Relaxed point defects in Y2Zr3Sc2Ta4C8 (C2/m)

Each is one defect in a periodic cell, named by the atoms that it adds and removes. Nearby atoms may have rearranged, and its site needn't be the most stable one. Unless it was free, the lattice is the bulk crystal's, which may come from another functional.

One interstitial He atom (C24HeSc6Ta12Y6Zr9), relaxed in r2SCAN with the lattice free:
58
Lattice="0 9.7956 0 8.574 -4.8978 0.0195 3.1999 0 -10.4971" pbc="T T T"
He 3.258 4.895 -10.474
Sc 6.212 -1.641 -10.28
Sc 6.212 1.636 -10.28
Sc 6.232 4.895 -10.277
C 7.211 -0.002 -9.075
C 7.223 3.262 -9.073
C 7.223 6.529 -9.073
Y 2.645 1.629 -8.13
Y 2.648 4.895 -8.109
Y 2.645 8.162 -8.13
Ta 8.183 -1.634 -7.768
Ta 8.183 1.63 -7.768
Ta 8.186 4.895 -7.764
Ta 5.541 -0.002 -7.663
Ta 5.541 3.263 -7.664
Ta 5.541 6.528 -7.664
C 3.602 -0.002 -6.682
C 3.604 3.262 -6.678
C 3.604 6.529 -6.678
C 9.21 -3.268 -6.634
C 6.42 -1.634 -6.573
C 9.21 -0.002 -6.634
C 6.42 1.629 -6.573
C 9.21 3.263 -6.634
C 6.418 4.895 -6.574
Zr 4.463 1.631 -5.262
Zr 4.464 4.895 -5.261
Zr 4.463 8.16 -5.262
Zr 7.387 -3.267 -5.162
Zr 1.638 -0.002 -5.222
Zr 7.387 -0.002 -5.163
Zr 1.638 3.261 -5.222
Zr 7.387 3.262 -5.162
Zr 1.638 6.53 -5.222
C 5.433 -0.002 -3.85
C 5.431 3.264 -3.851
C 5.431 6.527 -3.851
C 2.64 1.63 -3.79
C 2.64 4.895 -3.791
C 2.64 8.161 -3.79
C 8.246 -1.636 -3.746
C 8.246 1.631 -3.746
C 8.248 4.895 -3.742
Ta 6.309 -1.635 -2.76
Ta 6.309 1.63 -2.76
Ta 6.309 4.895 -2.761
Ta 3.664 -0.002 -2.66
Ta 3.668 3.264 -2.656
Ta 3.668 6.527 -2.656
Y 9.205 -3.269 -2.294
Y 9.203 -0.002 -2.317
Y 9.205 3.264 -2.294
C 4.628 -1.636 -1.35
C 4.628 1.631 -1.35
C 4.64 4.895 -1.349
Sc 5.619 -0.002 -0.147
Sc 5.639 3.257 -0.144
Sc 5.639 6.533 -0.144
